Relaxed structures from a DFT study of these cases:
- the etch step (*Ge)3GeF + F2(g) → (*Ge)2GeF2 + *GeF (F2 breaking the Ge-Ge back bond) on Ge(111), with one H on each top Ge atom
- the etch step F2(g) → F (on the site's neighbour Ge and a further Ge) + F (on the site's own Ge), with the surface's Ge-Ge parted (the first reaction of F2 near the Ge-Ge back bond of (*Ge)3GeF) on Ge(111), with one H on each top Ge atom

They can include metastable forms, forms that only their symmetry keeps from distorting, and reference structures, such as a clean host or a free molecule. Many lattices were held, and may come from another functional. Learned potentials proposed many of the starting structures, and made any amorphous part.

A slab (1 F, 54 Ge and 17 H atoms), relaxed in r2SCAN+rVV10 with the first 27 atoms held:
72
Lattice="11.9997 0 0 -5.9999 10.3921 0 0 0 22.5" pbc="T T F"
H 0 0 6
H 4 0 6
H 8 0 6
H -2 3.464 6
H 2 3.464 6
H 6 3.464 6
H -4 6.928 6
H 0 6.928 6
H 4 6.928 6
Ge 0 0 7.541
Ge 4 0 7.541
Ge 8 0 7.541
Ge -2 3.464 7.541
Ge 2 3.464 7.541
Ge 6 3.464 7.541
Ge -4 6.928 7.541
Ge 0 6.928 7.541
Ge 4 6.928 7.541
Ge 0 2.309 8.358
Ge 4 2.309 8.358
Ge 8 2.309 8.358
Ge -2 5.773 8.358
Ge 2 5.773 8.358
Ge 6 5.773 8.358
Ge -4 9.237 8.358
Ge 0 9.237 8.358
Ge 4 9.237 8.358
Ge 0 2.309 10.8
Ge 3.996 2.304 10.799
Ge 7.999 2.315 10.801
Ge -2.001 5.778 10.8
Ge 1.998 5.774 10.8
Ge 5.999 5.774 10.8
Ge -3.997 9.24 10.799
Ge -0.005 9.243 10.8
Ge 3.997 9.24 10.801
Ge 1.998 1.153 11.629
Ge 6.001 1.16 11.624
Ge 10 1.157 11.621
Ge -0.001 4.619 11.618
Ge 3.999 4.614 11.615
Ge 8.001 4.623 11.623
Ge -1.999 8.085 11.627
Ge 1.996 8.084 11.617
Ge 6.002 8.085 11.615
Ge 2.003 1.153 14.074
Ge 6.004 1.157 14.068
Ge 10.003 1.153 14.065
Ge 0.003 4.618 14.061
Ge 4.004 4.591 14.059
Ge 8.003 4.619 14.065
Ge -1.994 8.082 14.071
Ge 1.981 8.092 14.061
Ge 6.03 8.095 14.06
Ge -1.996 3.463 14.848
Ge 4.009 6.927 14.759
Ge 0.003 0.003 14.857
Ge 4.007 -0.001 14.854
Ge 8.004 0.002 14.852
Ge 1.999 3.462 14.851
Ge 6.011 3.462 14.857
Ge -3.987 6.923 14.857
Ge 0.001 6.922 14.857
H -1.993 3.462 16.398
H 2.006 3.463 16.399
H 6.009 3.461 16.405
H -3.988 6.925 16.405
H 0.006 6.921 16.405
H -5.993 10.386 16.405
H -1.988 10.389 16.403
H 2.005 10.389 16.4
F 4.013 6.924 16.532

A slab (1 F, 54 Ge and 17 H atoms), relaxed in r2SCAN+rVV10 with the first 27 atoms held:
72
Lattice="11.9997 0 0 -5.9999 10.3921 0 0 0 25" pbc="T T F"
H 0 0 6
H 4 0 6
H 8 0 6
H -2 3.464 6
H 2 3.464 6
H 6 3.464 6
H -4 6.928 6
H 0 6.928 6
H 4 6.928 6
Ge 0 0 7.541
Ge 4 0 7.541
Ge 8 0 7.541
Ge -2 3.464 7.541
Ge 2 3.464 7.541
Ge 6 3.464 7.541
Ge -4 6.928 7.541
Ge 0 6.928 7.541
Ge 4 6.928 7.541
Ge 0 2.309 8.358
Ge 4 2.309 8.358
Ge 8 2.309 8.358
Ge -2 5.773 8.358
Ge 2 5.773 8.358
Ge 6 5.773 8.358
Ge -4 9.237 8.358
Ge 0 9.237 8.358
Ge 4 9.237 8.358
Ge 0.011 2.298 10.796
Ge 4.009 2.294 10.794
Ge 8.009 2.296 10.796
Ge -1.99 5.76 10.796
Ge 2.01 5.764 10.796
Ge 6.012 5.762 10.796
Ge -3.987 9.228 10.794
Ge 0.002 9.227 10.794
Ge 4.008 9.227 10.796
Ge 2.011 1.143 11.619
Ge 6.01 1.141 11.614
Ge 10.012 1.143 11.614
Ge 0.013 4.607 11.614
Ge 4.012 4.604 11.608
Ge 8.011 4.605 11.614
Ge -1.991 8.068 11.617
Ge 2.006 8.074 11.61
Ge 6.012 8.074 11.607
Ge 6.026 8.092 14.049
Ge 2 1.15 14.063
Ge 5.999 1.146 14.057
Ge 9.999 1.148 14.056
Ge 0.001 4.611 14.055
Ge 4.002 4.584 14.051
Ge 7.998 4.612 14.056
Ge -2 8.077 14.06
Ge 1.978 8.088 14.053
Ge 4.005 6.921 14.743
Ge 0 0 14.848
Ge 1.997 3.457 14.849
Ge 6.005 3.452 14.845
Ge 9.999 3.457 14.839
Ge -3.995 6.918 14.846
Ge -0.004 6.917 14.846
Ge -2 10.385 14.847
Ge 2 10.39 14.845
H -1.997 3.457 16.389
H 2.005 3.457 16.397
H 6.003 3.45 16.394
H -3.996 6.923 16.394
H 0.001 6.921 16.394
H -5.996 10.385 16.397
H -1.994 10.385 16.396
H 2 10.387 16.394
F 4.009 6.924 16.515

A slab (3 F, 54 Ge and 17 H atoms), relaxed in r2SCAN+rVV10 with the first 27 atoms held:
74
Lattice="11.9997 0 0 -5.9999 10.3921 0 0 0 25" pbc="T T F"
H 0 0 6
H 4 0 6
H 8 0 6
H -2 3.464 6
H 2 3.464 6
H 6 3.464 6
H -4 6.928 6
H 0 6.928 6
H 4 6.928 6
Ge 0 0 7.541
Ge 4 0 7.541
Ge 8 0 7.541
Ge -2 3.464 7.541
Ge 2 3.464 7.541
Ge 6 3.464 7.541
Ge -4 6.928 7.541
Ge 0 6.928 7.541
Ge 4 6.928 7.541
Ge 0 2.309 8.358
Ge 4 2.309 8.358
Ge 8 2.309 8.358
Ge -2 5.773 8.358
Ge 2 5.773 8.358
Ge 6 5.773 8.358
Ge -4 9.237 8.358
Ge 0 9.237 8.358
Ge 4 9.237 8.358
Ge -0.001 2.325 10.795
Ge 4.018 2.314 10.797
Ge 7.983 2.306 10.788
Ge -1.997 5.763 10.796
Ge 2.002 5.766 10.81
Ge 6.003 5.805 10.807
Ge -3.978 9.235 10.781
Ge 0.018 9.213 10.804
Ge 4.006 9.226 10.797
Ge 2.002 1.149 11.565
Ge 6.001 1.128 11.622
Ge 9.996 1.153 11.577
Ge 4.013 4.625 11.631
Ge 7.992 4.612 11.601
Ge -1.995 8.07 11.608
Ge 0.001 4.622 11.651
Ge 2.026 8.066 11.665
Ge 6.022 8.138 11.66
Ge 2.059 1.127 13.987
Ge 9.9 1.209 14.005
Ge 7.977 4.592 14.034
Ge -2.036 8.025 14.04
Ge 5.988 1.11 14.066
Ge 3.994 4.503 14.073
Ge 0.012 4.616 14.102
Ge 5.79 7.582 14.053
Ge 1.971 8.074 14.128
Ge 9.97 3.493 14.831
Ge 7.972 6.877 14.826
Ge 1.995 3.393 14.858
Ge 6.011 3.406 14.861
Ge -0.041 6.927 14.896
Ge -2.007 10.321 14.851
Ge 1.988 10.377 14.889
Ge -0.025 0.587 15.046
Ge 3.639 6.621 15.197
F 5.857 9.14 15.33
F 2.358 5.962 16.319
H 8.023 0.049 16.433
H 2.01 3.271 16.394
H 6.03 3.41 16.408
H 9.943 3.423 16.378
H 7.974 6.85 16.371
H -0.134 6.959 16.434
H -2.045 10.36 16.398
H -0.006 0.995 16.535
F 4.632 7.01 16.612

A slab (3 F, 54 Ge and 17 H atoms), relaxed in r2SCAN+rVV10 with the first 27 atoms held:
74
Lattice="11.9997 0 0 -5.9999 10.3921 0 0 0 22.5" pbc="T T F"
H 0 0 6
H 4 0 6
H 8 0 6
H -2 3.464 6
H 2 3.464 6
H 6 3.464 6
H -4 6.928 6
H 0 6.928 6
H 4 6.928 6
Ge 0 0 7.541
Ge 4 0 7.541
Ge 8 0 7.541
Ge -2 3.464 7.541
Ge 2 3.464 7.541
Ge 6 3.464 7.541
Ge -4 6.928 7.541
Ge 0 6.928 7.541
Ge 4 6.928 7.541
Ge 0 2.309 8.358
Ge 4 2.309 8.358
Ge 8 2.309 8.358
Ge -2 5.773 8.358
Ge 2 5.773 8.358
Ge 6 5.773 8.358
Ge -4 9.237 8.358
Ge 0 9.237 8.358
Ge 4 9.237 8.358
Ge 4.001 2.188 10.733
Ge -0.004 2.327 10.802
Ge 8.007 2.326 10.802
Ge -1.998 5.793 10.803
Ge 2.015 5.775 10.809
Ge 5.989 5.772 10.808
Ge -4.03 9.214 10.815
Ge 0.037 9.215 10.816
Ge 4.003 9.254 10.822
Ge 4.003 4.477 11.43
Ge 1.981 1.144 11.609
Ge 6.023 1.145 11.61
Ge 10.003 1.177 11.645
Ge 0.006 4.641 11.622
Ge 8.001 4.639 11.622
Ge -1.995 8.106 11.626
Ge 2.042 8.08 11.707
Ge 5.969 8.078 11.704
F 4.009 6.205 13.65
Ge 4.005 4.376 13.822
Ge 2.026 1.275 14.044
Ge 5.982 1.273 14.044
Ge 10.004 1.23 14.096
Ge -0.008 4.716 14.068
Ge 8.016 4.714 14.068
Ge -1.994 8.165 14.071
Ge 1.935 8.25 14.177
Ge 6.077 8.251 14.174
Ge 4.004 0.094 14.844
Ge 0.061 0.172 14.895
Ge 7.948 0.172 14.896
Ge -1.995 3.545 14.866
Ge 1.988 3.571 14.86
Ge 6.021 3.569 14.859
Ge -3.968 7.01 14.906
Ge -0.019 7.01 14.91
Ge 4.006 7.669 15.317
F 4.011 6.149 16.213
H 4.007 0.094 16.394
H 0.104 0.219 16.437
H 7.907 0.217 16.438
H -1.991 3.547 16.415
H 2.104 3.567 16.399
H 5.909 3.562 16.398
H -3.917 6.962 16.452
H -0.067 6.962 16.455
F 4.008 8.736 16.739
